Relaxed crystal structures

CsCuICl2 (I4/mcm), relaxed in r2SCAN+rVV10:
{"group": "I4/mcm", "cell": {"a": 7.545, "c": 10.659}, "sites": [["Cs", "4a", 0, 0, 0.25], ["Cu", "4d", 0, 0.5, 0], ["I", "4b", 0, 0.5, 0.25], ["Cl", "8h", 0.2048, 0.7048, 0]]}

CaCuI (P-3m1), relaxed in r2SCAN+rVV10:
{"group": "P-3m1", "cell": {"a": 4.316, "c": 10.723}, "sites": [["Ca", "2c", 0, 0, 0.3303], ["Cu", "2d", "1/3", "2/3", 0.4987], ["I", "2d", "1/3", "2/3", 0.1595]]}

Ca2Cu2I (P-6m2), relaxed in r2SCAN+rVV10:
{"group": "P-6m2", "cell": {"a": 4.152, "c": 8.471}, "sites": [["Ca", "2g", 0, 0, 0.2828], ["Cu", "1d", "1/3", "2/3", 0.5], ["Cu", "1f", "2/3", "1/3", 0.5], ["I", "1c", "1/3", "2/3", 0]]}

KCuI4 (Cm), relaxed in r2SCAN+rVV10:
{"group": "Cm", "cell": {"a": 15.966, "b": 4.412, "c": 6.583, "beta": 97.93}, "sites": [["K", "2a", 0.25, 0.5, 0.25], ["Cu", "2a", 0.0108, 0.5, -0.1578], ["I", "2a", 0.1009, 0, -0.1298], ["I", "2a", 0.1011, 0, 0.3745], ["I", "2a", 0.3894, 0, 0.0578], ["I", "2a", 0.3889, 0, 0.5482]]}

CuAlI2Cl4 (I-42m), relaxed in r2SCAN+rVV10:
{"group": "I-42m", "cell": {"a": 9.385, "c": 5.854}, "sites": [["Cu", "2a", 0, 0, 0], ["Al", "2b", 0, 0, 0.5], ["I", "4c", 0, 0.5, 0], ["Cl", "8i", 0.1279, 0.1279, 0.2733]]}

Cu2TeI (P4mm), relaxed in r2SCAN+rVV10:
{"group": "P4mm", "cell": {"a": 3.873, "c": 6.68}, "sites": [["Cu", "2c", 0.5, 0, 0], ["Te", "1a", 0, 0, 0.25], ["I", "1b", 0.5, 0.5, 0.7211]]}

Cu4Te4I (Immm), relaxed in r2SCAN+rVV10:
{"group": "Immm", "cell": {"a": 3.139, "b": 3.968, "c": 35.047}, "sites": [["I", "2a", 0, 0, 0], ["Te", "4i", 0, 0, 0.4081], ["Te", "4i", 0, 0, 0.2028], ["Cu", "4j", 0.5, 0, 0.1392], ["Cu", "4j", 0.5, 0, 0.3449]]}

Cu2Te2I (Immm), relaxed in r2SCAN+rVV10:
{"group": "Immm", "cell": {"a": 3.083, "b": 3.989, "c": 20.904}, "sites": [["I", "2a", 0, 0, 0], ["Te", "4i", 0, 0, 0.3436], ["Cu", "4j", 0.5, 0, 0.2356]]}

CsCuI4 (Cm), relaxed in r2SCAN+rVV10:
{"group": "Cm", "cell": {"a": 17.497, "b": 4.453, "c": 6.642, "beta": 101.9}, "sites": [["Cs", "2a", 0.25, 0.5, 0.25], ["Cu", "2a", -0.0099, 0, 0.1041], ["I", "2a", 0.0985, 0, -0.097], ["I", "2a", 0.0982, 0, 0.4233], ["I", "2a", 0.4071, 0, 0.0549], ["I", "2a", 0.4039, 0, 0.5586]]}

CsI2 (P4/mmm), no spin, relaxed in r2SCAN+rVV10:
{"group": "P4/mmm", "cell": {"a": 4.988, "c": 6.496}, "sites": [["Cs", "1d", 0.5, 0.5, 0.5], ["I", "2g", 0, 0, 0.2471]]}
